Relaxed point defects in In4Sb3As (P-43m)

Each is one defect in a periodic cell, named by the atoms that it adds and removes. Nearby atoms may have rearranged, and its site needn't be the most stable one. Unless it was free, the lattice is the bulk crystal's, which may come from another functional.

Ta in place of one In atom (As6In23Sb18Ta, charge +1, atomic moments summing to 0.7 μB), relaxed in HSE06:
48
Lattice="6.413 -6.413 6.413 6.413 -6.413 -6.413 6.413 12.8261 0" pbc="T T T"
Ta 7.9 -4.933 -4.915
In 11.248 4.848 -4.828
Sb 9.546 -6.318 -3.251
Sb 6.519 -3.279 -3.258
Sb 9.617 0.015 -3.227
Sb 6.402 3.21 -3.192
Sb 12.834 3.2 -3.218
Sb 9.604 6.433 -3.209
In 11.254 -11.242 -1.573
In 4.883 -4.877 -1.561
In 1.58 -1.562 -1.573
In 14.375 -1.538 -1.552
In 11.278 1.553 -1.558
In 7.972 4.859 -1.552
In 14.349 4.882 -1.559
In 11.281 -4.832 -1.545
In 8.003 -1.54 -1.549
In 4.858 1.551 -1.534
Sb 9.608 -9.599 -0.012
As 12.825 -6.412 -0.01
Sb 3.221 -3.212 -0.014
Sb 9.622 -3.204 0.012
Sb 16.025 -3.198 -0.005
As 0.024 0.026 0.007
As 6.418 -0.007 -0.013
As 12.823 0.004 -0.006
Sb 9.619 3.197 -0.003
As 6.408 6.4 -0.007
As 12.816 6.41 0.009
Sb 3.131 3.129 0.086
In 11.284 -7.966 1.53
In 7.957 -4.862 1.546
In 14.357 -4.848 1.548
In 4.856 -1.54 1.533
In 7.98 1.525 1.549
In 14.361 1.57 1.543
In 7.969 7.958 1.537
In 11.289 -1.543 1.555
In 4.882 4.869 1.579
In 11.263 4.853 1.552
Sb 9.64 -6.411 3.199
Sb 6.41 -3.185 3.205
Sb 9.628 -0.015 3.224
Sb 6.436 3.196 3.199
Sb 12.811 3.21 3.214
Sb 9.62 6.416 3.202
In 7.967 -1.56 4.881
In 11.272 1.549 4.876

Ta in place of one In atom (As6In23Sb18Ta, charge -2, atomic moments summing to 1.3 μB), relaxed in HSE06:
48
Lattice="6.413 -6.413 6.413 6.413 -6.413 -6.413 6.413 12.8261 0" pbc="T T T"
Ta 7.757 -5.1 -5.11
In 11.224 4.819 -4.794
Sb 9.514 -6.247 -3.333
Sb 6.596 -3.355 -3.336
Sb 12.801 -3.193 -3.178
Sb 9.634 -0.043 -3.185
Sb 6.419 3.207 -3.189
Sb 12.856 3.224 -3.167
Sb 9.612 6.443 -3.183
In 11.232 -11.202 -1.601
In 8.011 -7.866 -1.576
In 11.274 -4.935 -1.565
In 4.933 -4.805 -1.591
In 7.913 -1.587 -1.559
In 1.599 -1.525 -1.554
In 14.383 -1.544 -1.552
In 11.282 1.541 -1.555
In 4.855 1.587 -1.481
In 7.956 4.887 -1.532
Sb 9.615 -9.574 0.004
As 6.423 -6.382 0.008
As 12.833 -6.44 0.026
Sb 3.269 -3.17 -0.004
Sb 9.644 -3.212 -0.024
Sb 16.008 -3.23 0.016
As 6.438 0.019 0.022
As 12.835 0.002 0.008
Sb 9.633 3.209 0.005
As 6.402 6.441 0.004
Sb 3.094 3.062 0.141
In 14.381 1.569 1.54
In 4.833 4.82 1.499
In 11.29 4.888 1.548
In 7.959 8.019 1.504
In 11.348 -8.023 1.616
In 14.378 -4.905 1.587
In 7.992 -4.84 1.561
In 11.279 -1.561 1.556
In 4.858 -1.47 1.603
In 7.961 1.58 1.588
Sb 9.675 -6.4 3.206
Sb 6.442 -3.161 3.213
Sb 9.629 -0.006 3.218
Sb 12.847 3.232 3.207
Sb 9.592 6.445 3.175
In 8.021 -1.583 4.942
In 11.29 1.571 4.854
As 12.637 6.301 6.297
